Relaxed surfaces of PbBi2ThSi3O12 (P213)

Miller indices refer to the conventional cell with roughly a = 10.4 Å. A slab's termination, or an adsorbate's site, needn't be the most stable one. Unless it was free, the lattice is the bulk crystal's, which may come from another functional.

A (100) slab (8 Bi, 48 O, 4 Pb, 12 Si and 4 Th atoms), relaxed in r2SCAN with the first 28 atoms held:
76
Lattice="10.4123 0 0 0 10.4123 0 0 0 25.9065" pbc="T T F"
Pb 0.816 0.816 11.167
Th 9.555 4.349 11.207
O 7.196 0.317 11.591
O 3.195 0.589 11.584
O 3.179 4.861 11.582
Si 10.405 7.746 11.567
O 7.419 4.655 11.869
Bi 3.469 6.943 12.087
Bi 6.971 8.648 12.115
O 4.889 9.171 12.34
O 5.551 6.438 12.377
O 9.823 6.44 12.361
O 0.551 8.893 12.563
Si 3.99 0.007 12.89
Si 6.423 5.213 13.016
O 9.861 3.687 13.343
O 0.589 1.233 13.546
O 4.861 1.231 13.529
O 5.523 3.965 13.566
Bi 6.943 1.737 13.819
Bi 3.441 3.441 13.792
O 2.993 9.861 14.037
Si 0.007 2.54 14.34
O 3.216 5.523 14.315
O 7.217 5.795 14.323
O 7.233 10.068 14.325
Pb 9.596 6.022 14.74
Th 0.857 9.555 14.699
Bi 1.718 9.339 7.365
O 10.174 9.707 7.61
O 1.335 7.371 8.026
O 5.842 6.705 8.165
O 4.613 9.212 8.524
Bi 8.597 8.72 8.589
O 2.218 0.272 8.909
O 8.062 0.233 9.04
Si 5.263 7.863 9.13
O 2.108 5.128 9.202
Si 1.058 6.371 9.232
O 9.988 5.75 9.413
Th 4.259 0.824 9.554
O 3.605 3.044 9.647
Pb 5.531 4.981 9.589
O 6.212 1.919 9.77
O 4.206 7.003 10.076
O 6.525 8.351 10.075
Si 7.6 1.2 10.245
Si 2.518 4.022 10.325
O 9.309 8.479 10.62
O 8.764 2.266 10.652
O 1.291 7.215 10.671
O 1.219 3.235 10.9
O 9.194 8.441 15.006
O 9.121 2.009 15.235
O 1.103 3.273 15.286
O 1.648 7.472 15.254
Si 7.894 9.228 15.581
Si 2.813 6.406 15.661
O 6.207 1.797 15.831
O 3.887 3.145 15.832
O 4.2 7.125 16.137
O 6.808 8.25 16.26
Pb 4.881 10.187 16.318
Th 6.153 6.03 16.352
O 0.424 0.544 16.493
Si 9.354 1.165 16.674
O 8.304 10.334 16.704
Si 5.149 2.657 16.776
O 2.35 5.439 16.866
O 8.194 5.478 16.998
Bi 1.815 3.514 17.317
O 5.799 4.006 17.383
O 4.57 1.499 17.741
O 9.078 2.165 17.88
O 0.238 4.501 18.296
Bi 8.694 4.133 18.542
